Relaxed structures from a DFT study of these cases:
- the reaction [C6H5N]H* + Hf(NMe2)4 → [C6H5N]Hf(NMe2)3* + HNMe2 (Hf(NMe2)4 = tetrakis(dimethylamido)hafnium) at a full inhibitor layer of aniline (bound by aniline + OH* → C6H6N* + H2O; 4.5 per nm²), less one molecule per cell, on amorphous Al2O3 with 7.2 OH per nm²
- tetrakis(dimethylamido)hafnium adsorbed on a full inhibitor layer of aniline (bound by aniline + OH* → C6H6N* + H2O; 4.5 per nm²), less one molecule per cell, on amorphous Al2O3 with 7.2 OH per nm²
- the reaction O-H* + Hf(NMe2)4 → O-Hf(NMe2)3* + HNMe2 (Hf(NMe2)4 = tetrakis(dimethylamido)hafnium) at a full inhibitor layer of aniline (bound by aniline + OH* → C6H6N* + H2O; 4.5 per nm²), less one molecule per cell, on amorphous Al2O3 with 7.2 OH per nm²
- the reaction [C6H5N]H* + Hf(NMe2)4 → [C6H5N]Hf(NMe2)3* + HNMe2 (Hf(NMe2)4 = tetrakis(dimethylamido)hafnium) at a full inhibitor layer of aniline (bound by aniline + OH* → C6H6N* + H2O; 4.5 per nm²) on amorphous Al2O3 with 7.2 OH per nm²
- tetrakis(dimethylamido)hafnium adsorbed on a full inhibitor layer of aniline (bound by aniline + OH* → C6H6N* + H2O; 4.5 per nm²) on amorphous Al2O3 with 7.2 OH per nm²
- the reaction O-H* + Hf(NMe2)4 → O-Hf(NMe2)3* + HNMe2 (Hf(NMe2)4 = tetrakis(dimethylamido)hafnium) at a full inhibitor layer of aniline (bound by aniline + OH* → C6H6N* + H2O; 4.5 per nm²) on amorphous Al2O3 with 7.2 OH per nm²

They can include metastable forms and reference structures, such as a clean host or a free molecule. Learned potentials proposed many of the starting structures, and made any amorphous part.

A slab (Al36C38H63HfN9O56), relaxed in r2SCAN+rVV10 with the first 52 atoms held:
203
Lattice="10.3634 0 0 -0.0736 10.699 0 0 0 35" pbc="T T F"
H 0.559 4.656 6
H 9.607 0.713 6.199
H 5.632 10.403 6.731
O 0.467 5.129 6.829
O 9.748 10.666 6.761
H 9.216 6.821 7.071
O 5.081 10.394 7.52
H 5.85 3.325 7.611
H 1.074 0.032 7.696
O 8.667 6.339 7.703
O 9.895 2.857 7.856
O 7.309 9.059 7.923
O 7.394 1.112 8.008
O 5.21 2.731 8.013
O 2.407 3.369 8.13
Al 9.449 4.684 8.081
Al 1.776 5.05 8.104
O 2.843 6.349 8.106
Al 8.641 10.293 8.097
O 1.708 0.529 8.281
Al 1.059 2.227 8.485
Al 5.694 1.061 8.626
O 7.882 4.029 8.639
O 9.609 8.793 8.656
Al 8.473 2.212 8.85
Al 5.698 9.097 8.78
Al 8.071 7.672 8.858
O 3.776 9.044 9.201
Al 3.864 3.176 9.336
O 0.419 4.942 9.326
O 9.387 0.712 9.424
Al 3.141 7.388 9.432
O 4.031 1.361 9.509
O 6.329 7.542 9.528
Al 2.936 10.63 9.5
O 5.972 10.427 9.972
Al 6.879 4.149 10.114
O 0.801 2.328 10.245
O 5.134 4.168 10.174
Al 10.305 8.272 10.16
O 1.593 7.613 10.329
O 9.011 7.104 10.36
O 7.605 2.534 10.503
O 2.728 4.054 10.619
Al 0.226 0.58 10.739
O 4.096 6.629 10.674
Al 0.954 4.024 10.781
O 1.936 10.629 10.955
O 7.274 5.504 11.122
Al 5.875 6.843 11.183
O 9.971 9.604 11.252
Al 4.009 4.947 11.604
Al 5.867 10.112 11.64
Al 8.894 5.932 11.711
O 10.07 4.551 11.956
Al 7.997 1.805 12.089
Al 1.993 7.286 12.083
O 9.721 1.317 12.204
O 6.367 8.458 12.215
O 4.379 10.556 12.51
O 6.872 0.528 12.594
O 2.49 5.662 12.563
O 5.244 5.955 12.613
O 0.284 7.43 12.665
Al 2.538 10.398 12.685
O 4.469 3.584 12.785
Al 10.095 9.127 12.904
O 7.57 3.112 13.148
O 2.739 8.548 13.072
O 2.311 1.422 13.325
O 8.634 5.927 13.517
O 0.868 10.244 13.534
Al 0.355 1.227 13.725
Al 3.509 2.541 13.81
Al 5.988 3.375 13.75
Al 9.735 4.348 13.826
Al 7.093 8.55 13.901
Al 5.399 0.232 14.032
O 8.839 8.578 13.975
Al 2.281 5.408 14.294
Al 5.159 6.176 14.309
O 0.265 2.893 14.37
O 5.085 1.917 14.492
O 0.581 5.52 14.537
Al 9.967 7.038 14.474
H 1.645 3.363 14.84
O 2.61 3.734 14.794
O 6.511 7.167 14.792
O 6.026 4.727 14.91
O 3.516 6.58 14.86
O 3.99 9.907 14.924
O 6.668 10.031 14.851
O 9.377 0.898 14.955
Al 2.876 8.337 14.956
Al 7.65 5.603 15.094
O 1.025 8.048 15.171
O 8.655 4.128 15.304
Al 8.096 0.056 15.817
Al 9.297 2.546 15.815
H 4.091 9.915 15.896
H 6.762 2.13 16.02
H 1.969 1.533 16.065
N 8.877 6.713 16.089
H 0.942 8.093 16.135
H 8.481 7.625 16.336
N 7.522 1.731 16.568
H 4.755 6.551 16.929
N 2.975 8.562 16.865
H 1.066 6.225 17.014
N 8.779 9.625 17.023
H 3.998 0.654 17.14
C 2.014 1.46 17.147
H 9.79 9.713 17.052
H 2.467 9.379 17.2
C 9.301 6.125 17.344
N 10.25 2.627 17.366
H 5.361 3.023 17.453
H 6.216 9.293 17.627
C 0.271 5.961 17.699
C 3.147 0.935 17.752
C 7.159 1.945 17.938
C 0.96 1.987 17.923
C 4.266 6.748 17.873
H 7.265 5.885 17.98
C 3.334 7.795 17.963
H 9.722 3.098 18.094
C 8.309 5.728 18.241
C 8.281 9.19 18.248
C 5.993 2.642 18.252
C 6.9 9.077 18.447
H 8.862 0.921 18.757
H 5.366 5.223 18.874
C 0.606 5.432 18.943
C 7.955 1.462 18.979
C 4.624 6.003 18.983
C 3.249 0.814 19.132
H 1.651 5.307 19.2
C 2.797 8.057 19.24
H 10.21 8.945 19.166
C 1.08 1.858 19.325
C 9.136 8.876 19.311
H 2.092 8.875 19.353
C 8.637 5.2 19.48
H 4.141 0.4 19.582
C 5.61 2.818 19.578
C 6.394 8.703 19.682
H 4.676 3.322 19.795
C 9.975 5.059 19.837
H 5.322 8.641 19.817
C 2.191 1.276 19.91
H 0.277 2.237 19.948
H 7.848 4.904 20.161
C 4.078 6.265 20.233
C 7.571 1.649 20.299
C 3.164 7.308 20.348
C 8.623 8.476 20.535
C 6.396 2.325 20.609
C 7.249 8.396 20.734
H 10.241 4.649 20.805
H 2.231 1.195 20.993
H 8.189 1.235 21.087
H 4.381 5.69 21.098
H 2.729 7.542 21.314
H 9.305 8.223 21.339
H 10.253 0.054 21.508
H 6.086 2.447 21.641
H 5.229 10.541 21.629
H 2.387 4.174 21.711
H 6.848 8.09 21.693
H 3.524 10.075 21.749
H 3.856 3.272 22.11
H 1.133 8.79 22.311
C 4.452 10.181 22.317
H 10.171 1.487 22.548
C 3.023 3.83 22.542
C 10.237 0.395 22.553
H 4.757 9.172 22.643
H 3.429 4.731 23.031
H 9.241 10.697 23.006
H 0.457 4.058 23.309
C 1.095 9.225 23.322
N 0.977 10.666 23.274
N 4.35 0.381 23.44
N 2.291 3.003 23.471
H 6.388 0.935 23.56
H 0.249 8.758 23.849
H 2.014 8.923 23.84
Hf 2.545 1.08 24.077
C 1.18 3.718 24.067
C 5.581 0.531 24.189
H 1.514 4.609 24.621
H 5.863 10.267 24.59
H 0.639 3.079 24.775
H 5.445 1.21 25.036
N 2.459 1.032 26.117
H 3.556 2.818 26.277
H 1.247 9.98 26.318
C 1.803 0.041 26.939
C 3.102 2.053 26.916
H 1.025 0.488 27.577
H 3.895 1.638 27.556
H 2.385 2.564 27.577
H 2.439 10.228 27.606

A slab (Al36C38H63HfN9O56), relaxed in r2SCAN+rVV10 with the first 52 atoms held:
203
Lattice="10.3634 0 0 -0.0736 10.699 0 0 0 35" pbc="T T F"
H 0.559 4.656 6
H 9.607 0.713 6.199
H 5.632 10.403 6.731
O 0.467 5.129 6.829
O 9.748 10.666 6.761
H 9.216 6.821 7.071
O 5.081 10.394 7.52
H 5.85 3.325 7.611
H 1.074 0.032 7.696
O 8.667 6.339 7.703
O 9.895 2.857 7.856
O 7.309 9.059 7.923
O 7.394 1.112 8.008
O 5.21 2.731 8.013
O 2.407 3.369 8.13
Al 9.449 4.684 8.081
Al 1.776 5.05 8.104
O 2.843 6.349 8.106
Al 8.641 10.293 8.097
O 1.708 0.529 8.281
Al 1.059 2.227 8.485
Al 5.694 1.061 8.626
O 7.882 4.029 8.639
O 9.609 8.793 8.656
Al 8.473 2.212 8.85
Al 5.698 9.097 8.78
Al 8.071 7.672 8.858
O 3.776 9.044 9.201
Al 3.864 3.176 9.336
O 0.419 4.942 9.326
O 9.387 0.712 9.424
Al 3.141 7.388 9.432
O 4.031 1.361 9.509
O 6.329 7.542 9.528
Al 2.936 10.63 9.5
O 5.972 10.427 9.972
Al 6.879 4.149 10.114
O 0.801 2.328 10.245
O 5.134 4.168 10.174
Al 10.305 8.272 10.16
O 1.593 7.613 10.329
O 9.011 7.104 10.36
O 7.605 2.534 10.503
O 2.728 4.054 10.619
Al 0.226 0.58 10.739
O 4.096 6.629 10.674
Al 0.954 4.024 10.781
O 1.936 10.629 10.955
O 7.274 5.504 11.122
Al 5.875 6.843 11.183
O 9.971 9.604 11.252
Al 4.009 4.947 11.604
Al 5.867 10.111 11.64
Al 8.894 5.932 11.712
O 10.071 4.552 11.957
Al 7.997 1.804 12.089
Al 1.992 7.285 12.083
O 9.722 1.317 12.204
O 6.367 8.457 12.214
O 4.378 10.554 12.509
O 6.873 0.528 12.594
O 2.491 5.662 12.564
O 5.244 5.955 12.613
O 0.284 7.429 12.665
Al 2.538 10.397 12.685
O 4.469 3.584 12.784
Al 10.094 9.126 12.904
O 7.57 3.111 13.148
O 2.739 8.547 13.072
O 2.311 1.421 13.325
O 8.635 5.927 13.517
O 0.868 10.243 13.533
Al 0.356 1.227 13.724
Al 5.987 3.376 13.748
Al 3.509 2.541 13.808
Al 9.737 4.349 13.826
Al 7.092 8.548 13.9
Al 5.397 0.231 14.032
O 8.839 8.578 13.976
Al 2.281 5.408 14.295
Al 5.159 6.175 14.31
O 0.266 2.892 14.369
O 5.084 1.917 14.49
O 0.582 5.521 14.538
Al 9.967 7.038 14.475
H 1.644 3.363 14.837
O 2.61 3.734 14.794
O 6.51 7.166 14.793
O 6.666 10.028 14.85
O 6.027 4.726 14.91
O 3.516 6.58 14.862
O 3.987 9.909 14.924
O 9.378 0.896 14.952
Al 2.875 8.336 14.957
Al 7.65 5.602 15.095
O 1.025 8.048 15.171
O 8.657 4.13 15.304
Al 8.095 0.055 15.812
Al 9.296 2.545 15.813
H 4.083 9.92 15.896
H 6.766 2.126 15.983
H 1.981 1.543 16.068
N 8.877 6.715 16.09
H 0.94 8.094 16.135
H 8.48 7.627 16.336
N 7.516 1.734 16.549
H 4.779 6.58 16.943
N 2.971 8.564 16.864
H 1.062 6.211 17.019
N 8.777 9.635 17.027
C 2.014 1.451 17.149
H 9.787 9.733 17.062
H 3.997 0.644 17.15
H 2.457 9.379 17.196
C 9.296 6.127 17.346
N 10.246 2.615 17.366
H 5.328 3.018 17.367
H 6.214 9.277 17.628
C 0.264 5.951 17.703
C 3.14 0.914 17.758
C 0.953 1.968 17.922
C 7.121 1.959 17.908
C 4.271 6.762 17.88
H 7.258 5.904 17.98
C 3.326 7.796 17.964
H 9.717 3.083 18.095
C 5.943 2.651 18.186
C 8.3 5.737 18.242
C 8.278 9.203 18.254
C 6.898 9.074 18.45
H 8.81 0.951 18.777
H 5.373 5.245 18.889
C 0.593 5.416 18.945
C 7.896 1.492 18.973
C 4.62 6.014 18.992
C 3.226 0.768 19.137
H 1.636 5.28 19.203
C 2.769 8.047 19.235
H 10.208 8.995 19.18
C 1.06 1.818 19.323
H 2.055 8.857 19.342
C 9.135 8.908 19.322
C 5.527 2.839 19.499
C 8.622 5.206 19.481
H 4.11 0.341 19.591
H 4.583 3.335 19.689
C 6.395 8.697 19.685
C 9.959 5.049 19.838
H 5.323 8.622 19.818
C 2.16 1.217 19.911
H 0.251 2.191 19.941
H 7.83 4.916 20.162
C 4.049 6.259 20.235
C 7.481 1.696 20.281
C 3.124 7.293 20.344
C 8.624 8.505 20.546
C 6.295 2.369 20.554
C 7.251 8.406 20.741
H 10.221 4.635 20.805
H 2.185 1.103 20.991
H 8.084 1.3 21.09
H 4.34 5.676 21.099
H 2.668 7.514 21.303
H 9.307 8.267 21.353
H 10.175 0.238 21.482
H 5.96 2.508 21.575
H 6.851 8.095 21.698
H 5.254 10.481 21.687
H 2.277 4.261 21.942
H 3.607 9.867 21.897
H 3.647 3.152 22.084
H 1.062 8.957 22.297
C 4.526 10.127 22.429
C 10.215 0.628 22.51
H 10.21 1.72 22.459
C 2.989 3.814 22.653
H 4.935 9.201 22.864
H 9.288 0.301 23.01
H 3.6 4.639 23.057
N 1.024 0.166 23.211
C 1.002 9.42 23.295
N 4.341 0.433 23.437
H 6.297 1.243 23.373
N 2.314 3.086 23.705
H 0.659 4.4 23.823
H 0.116 9.004 23.8
H 1.884 9.088 23.859
C 5.555 0.87 24.095
Hf 2.558 1.111 24.14
C 1.433 3.95 24.464
H 6.038 0.059 24.662
H 5.35 1.688 24.797
H 1.981 4.777 24.941
H 0.926 3.392 25.257
H 0.229 0.934 25.991
N 2.321 0.794 26.147
H 4.342 0.531 26.665
C 1.004 0.783 26.748
C 3.353 0.549 27.129
H 0.719 10.524 27.248
H 0.893 1.575 27.506
H 3.137 10.28 27.634
H 3.365 1.322 27.913

A slab (Al36C38H63HfN9O56), relaxed in r2SCAN+rVV10 with the first 52 atoms held:
203
Lattice="10.3634 0 0 -0.0736 10.699 0 0 0 35" pbc="T T F"
H 0.559 4.656 6
H 9.607 0.713 6.199
H 5.632 10.403 6.731
O 0.467 5.129 6.829
O 9.748 10.666 6.761
H 9.216 6.821 7.071
O 5.081 10.394 7.52
H 5.85 3.325 7.611
H 1.074 0.032 7.696
O 8.667 6.339 7.703
O 9.895 2.857 7.856
O 7.309 9.059 7.923
O 7.394 1.112 8.008
O 5.21 2.731 8.013
O 2.407 3.369 8.13
Al 9.449 4.684 8.081
Al 1.776 5.05 8.104
O 2.843 6.349 8.106
Al 8.641 10.293 8.097
O 1.708 0.529 8.281
Al 1.059 2.227 8.485
Al 5.694 1.061 8.626
O 7.882 4.029 8.639
O 9.609 8.793 8.656
Al 8.473 2.212 8.85
Al 5.698 9.097 8.78
Al 8.071 7.672 8.858
O 3.776 9.044 9.201
Al 3.864 3.176 9.336
O 0.419 4.942 9.326
O 9.387 0.712 9.424
Al 3.141 7.388 9.432
O 4.031 1.361 9.509
O 6.329 7.542 9.528
Al 2.936 10.63 9.5
O 5.972 10.427 9.972
Al 6.879 4.149 10.114
O 0.801 2.328 10.245
O 5.134 4.168 10.174
Al 10.305 8.272 10.16
O 1.593 7.613 10.329
O 9.011 7.104 10.36
O 7.605 2.534 10.503
O 2.728 4.054 10.619
Al 0.226 0.58 10.739
O 4.096 6.629 10.674
Al 0.954 4.024 10.781
O 1.936 10.629 10.955
O 7.274 5.504 11.122
Al 5.875 6.843 11.183
O 9.971 9.604 11.252
Al 4.009 4.947 11.604
Al 5.867 10.112 11.64
Al 8.895 5.932 11.711
O 10.072 4.552 11.956
Al 7.998 1.804 12.089
Al 1.994 7.285 12.082
O 9.722 1.315 12.205
O 6.367 8.459 12.216
O 4.379 10.556 12.51
O 6.872 0.529 12.595
O 2.491 5.662 12.564
O 5.244 5.955 12.612
O 0.286 7.429 12.665
Al 2.539 10.397 12.683
O 4.471 3.583 12.784
Al 10.097 9.126 12.903
O 7.573 3.111 13.149
O 2.741 8.547 13.07
O 2.311 1.422 13.325
O 8.636 5.927 13.516
O 0.871 10.243 13.533
Al 0.359 1.226 13.724
Al 5.99 3.376 13.75
Al 3.511 2.54 13.81
Al 9.735 4.349 13.825
Al 7.095 8.551 13.902
Al 5.404 0.233 14.031
O 8.841 8.578 13.976
Al 2.282 5.408 14.295
Al 5.162 6.177 14.309
O 0.265 2.893 14.366
O 5.087 1.918 14.493
O 0.583 5.52 14.539
Al 9.97 7.038 14.473
H 1.648 3.363 14.84
O 2.612 3.734 14.794
O 6.513 7.167 14.792
O 6.03 4.728 14.909
O 3.518 6.581 14.86
O 3.998 9.903 14.923
O 6.674 10.033 14.852
O 9.386 0.895 14.957
Al 2.878 8.337 14.953
Al 7.653 5.604 15.094
O 1.027 8.048 15.169
O 8.658 4.131 15.304
Al 8.103 0.058 15.818
Al 9.304 2.548 15.811
H 4.099 9.907 15.895
H 6.77 2.129 16.012
H 1.972 1.526 16.055
N 8.88 6.718 16.087
H 0.948 8.091 16.134
H 8.485 7.632 16.33
N 7.529 1.735 16.564
H 4.769 6.574 16.929
N 2.971 8.567 16.862
H 1.065 6.226 17.022
N 8.776 9.627 17.029
H 4.002 0.649 17.122
C 2.021 1.458 17.137
H 9.788 9.707 17.06
H 2.462 9.385 17.193
C 9.299 6.134 17.345
N 10.262 2.632 17.359
H 5.364 3.027 17.431
H 6.21 9.329 17.63
C 3.155 0.932 17.738
C 0.267 5.966 17.705
C 0.972 1.991 17.915
C 7.162 1.957 17.931
C 4.277 6.766 17.872
H 7.261 5.902 17.973
C 3.336 7.804 17.962
H 9.74 3.114 18.085
C 5.994 2.654 18.236
C 8.303 5.742 18.239
C 8.271 9.202 18.255
C 6.888 9.107 18.452
H 8.867 0.946 18.765
H 5.387 5.251 18.876
C 7.956 1.485 18.979
C 0.596 5.439 18.951
C 4.64 6.026 18.984
C 3.263 0.816 19.118
H 1.639 5.311 19.212
C 2.792 8.061 19.238
H 10.195 8.929 19.176
C 1.099 1.87 19.317
H 2.078 8.871 19.349
C 9.12 8.878 19.321
C 8.624 5.215 19.48
H 4.155 0.4 19.566
C 5.604 2.837 19.558
C 6.376 8.743 19.686
H 4.668 3.34 19.767
C 9.961 5.069 19.841
H 5.303 8.693 19.819
C 2.21 1.284 19.898
H 0.302 2.257 19.942
H 7.833 4.921 20.159
C 4.09 6.283 20.233
C 7.566 1.68 20.296
C 3.165 7.316 20.346
C 8.599 8.487 20.544
C 6.388 2.354 20.596
C 7.224 8.429 20.742
H 10.222 4.66 20.811
H 2.258 1.211 20.981
H 8.182 1.276 21.09
H 4.399 5.712 21.099
H 2.727 7.545 21.311
H 9.276 8.225 21.349
H 10.276 0.009 21.475
H 6.072 2.481 21.626
H 2.326 4.194 21.629
H 5.231 10.562 21.646
H 6.816 8.129 21.699
H 3.529 10.086 21.77
H 3.807 3.34 22.084
C 4.451 10.221 22.341
H 1.161 8.78 22.377
C 10.232 0.378 22.51
H 10.15 1.467 22.473
C 2.946 3.879 22.483
H 4.762 9.229 22.709
H 3.309 4.799 22.971
H 9.233 10.678 22.954
H 0.355 4.054 23.203
N 0.963 10.689 23.267
N 4.334 0.461 23.429
N 2.212 3.045 23.403
C 1.103 9.253 23.37
H 6.371 1.016 23.552
H 0.258 8.792 23.904
H 2.02 8.983 23.91
Hf 2.512 1.139 24.046
C 1.077 3.743 23.974
C 5.555 0.638 24.186
H 1.384 4.649 24.518
H 5.831 10.391 24.628
H 0.541 3.104 24.686
H 5.41 1.35 25.003
N 2.402 1.15 26.086
H 3.604 2.874 26.159
H 1.067 10.197 26.364
C 3.093 2.179 26.834
C 1.664 0.258 26.95
H 2.399 2.775 27.447
H 0.909 0.796 27.545
H 3.85 1.759 27.514
H 2.25 10.438 27.662

A slab (Al36C32H58HfN8O57), relaxed in r2SCAN+rVV10 with the first 52 atoms held:
192
Lattice="10.3634 0 0 -0.0736 10.699 0 0 0 35" pbc="T T F"
H 0.559 4.656 6
H 9.607 0.713 6.199
H 5.632 10.403 6.731
O 0.467 5.129 6.829
O 9.748 10.666 6.761
H 9.216 6.821 7.071
O 5.081 10.394 7.52
H 5.85 3.325 7.611
H 1.074 0.032 7.696
O 8.667 6.339 7.703
O 9.895 2.857 7.856
O 7.309 9.059 7.923
O 7.394 1.112 8.008
O 5.21 2.731 8.013
O 2.407 3.369 8.13
Al 9.449 4.684 8.081
Al 1.776 5.05 8.104
O 2.843 6.349 8.106
Al 8.641 10.293 8.097
O 1.708 0.529 8.281
Al 1.059 2.227 8.485
Al 5.694 1.061 8.626
O 7.882 4.029 8.639
O 9.609 8.793 8.656
Al 8.473 2.212 8.85
Al 5.698 9.097 8.78
Al 8.071 7.672 8.858
O 3.776 9.044 9.201
Al 3.864 3.176 9.336
O 0.419 4.942 9.326
O 9.387 0.712 9.424
Al 3.141 7.388 9.432
O 4.031 1.361 9.509
O 6.329 7.542 9.528
Al 2.936 10.63 9.5
O 5.972 10.427 9.972
Al 6.879 4.149 10.114
O 0.801 2.328 10.245
O 5.134 4.168 10.174
Al 10.305 8.272 10.16
O 1.593 7.613 10.329
O 9.011 7.104 10.36
O 7.605 2.534 10.503
O 2.728 4.054 10.619
Al 0.226 0.58 10.739
O 4.096 6.629 10.674
Al 0.954 4.024 10.781
O 1.936 10.629 10.955
O 7.274 5.504 11.122
Al 5.875 6.843 11.183
O 9.971 9.604 11.252
Al 4.009 4.947 11.604
Al 5.86 10.103 11.64
Al 8.897 5.924 11.706
O 10.072 4.541 11.96
Al 7.994 1.801 12.091
Al 2.001 7.288 12.082
O 9.719 1.318 12.209
O 6.357 8.455 12.221
O 4.373 10.552 12.514
O 6.862 0.525 12.599
O 2.496 5.663 12.561
O 5.244 5.951 12.613
O 0.286 7.425 12.646
Al 2.531 10.404 12.683
O 4.468 3.577 12.776
Al 10.105 9.128 12.9
O 2.726 8.558 13.081
O 7.575 3.106 13.155
O 2.306 1.425 13.33
O 8.633 5.913 13.507
O 0.864 10.254 13.537
Al 0.338 1.227 13.74
Al 5.987 3.381 13.738
Al 3.513 2.536 13.804
Al 9.732 4.347 13.841
Al 7.099 8.536 13.912
O 8.837 8.579 13.937
Al 5.419 0.229 14.021
Al 2.29 5.408 14.294
Al 5.156 6.179 14.314
O 0.252 2.888 14.407
Al 9.959 7.04 14.425
O 5.088 1.912 14.481
O 0.589 5.521 14.523
H 1.658 3.36 14.849
O 2.617 3.731 14.791
O 6.52 7.148 14.792
O 6.026 4.723 14.902
O 3.517 6.589 14.853
O 4.028 9.873 14.945
O 6.674 10.016 14.864
O 9.357 0.895 14.969
Al 2.845 8.342 14.975
Al 7.649 5.611 15.098
O 0.976 8.051 15.148
O 8.644 4.131 15.33
Al 8.082 0.052 15.845
Al 9.265 2.539 15.824
H 6.758 2.125 15.879
O 8.892 6.697 15.868
H 4.253 9.883 15.886
H 1.865 1.514 16.072
H 0.813 8.35 16.054
N 7.456 1.74 16.512
H 1.662 6.098 16.672
H 9.187 6.631 16.787
N 2.935 8.489 16.863
H 3.996 0.828 17.066
H 5.556 3.5 17.079
N 8.77 9.748 17.144
C 1.964 1.489 17.153
H 6.316 8.715 17.316
H 3.115 9.38 17.314
N 10.138 2.525 17.436
H 9.72 10.039 17.358
C 2.159 6.286 17.616
C 3.159 1.065 17.719
C 6.996 2.086 17.821
C 2.801 7.516 17.847
C 7.082 8.154 17.843
C 8.399 8.641 17.874
C 0.91 1.96 17.96
C 5.998 3.053 17.965
H 9.547 2.865 18.187
H 5.744 6.563 18.346
H 1.571 4.382 18.38
C 6.767 6.926 18.406
C 2.07 5.317 18.605
C 9.355 7.903 18.596
H 0.012 8.272 18.663
H 8.309 0.744 18.875
C 7.548 1.509 18.971
C 3.335 1.01 19.096
C 7.737 6.169 19.061
C 3.304 7.735 19.144
C 5.559 3.441 19.223
C 9.028 6.685 19.177
H 4.772 4.182 19.306
C 1.095 1.876 19.357
H 3.787 8.683 19.361
H 4.281 0.7 19.521
H 7.484 5.207 19.488
H 9.797 6.131 19.704
C 2.276 1.409 19.908
C 2.594 5.543 19.872
H 0.292 2.213 20.005
C 3.2 6.77 20.132
C 7.111 1.914 20.228
C 6.122 2.882 20.364
H 0.845 9.534 20.435
H 5.844 8.238 20.532
H 2.526 4.778 20.637
H 2.376 1.369 20.987
H 7.55 1.46 21.109
H 3.601 6.982 21.117
H 10.214 4.307 21.226
H 1.068 7.934 21.157
H 5.785 3.187 21.348
H 6.822 9.493 21.298
C 0.87 8.981 21.387
H 9.592 0.363 21.451
H 8.505 4.692 21.483
C 6.197 8.619 21.499
H 5.85 5.93 21.557
C 9.471 4.605 21.985
H 1.732 9.375 21.954
H 5.314 8.954 22.069
N 9.997 9.113 22.118
N 6.948 7.617 22.219
C 9.66 10.494 22.384
C 6.176 6.424 22.486
N 9.835 5.845 22.624
H 9.4 3.774 22.706
H 1.559 5.485 22.677
Hf 8.857 7.621 22.891
H 0.159 0.307 22.959
H 6.772 5.692 23.049
H 8.735 10.566 22.968
H 5.276 6.637 23.086
C 0.723 5.731 23.348
H 0.977 6.676 23.842
H 0.681 4.957 24.13
N 8.777 8.058 24.889
H 0.357 8.853 24.952
H 6.807 7.394 25.19
C 9.894 8.607 25.626
C 7.65 7.795 25.758
H 9.614 9.533 26.152
H 7.303 8.711 26.261
H 10.275 7.908 26.387
H 7.901 7.07 26.547
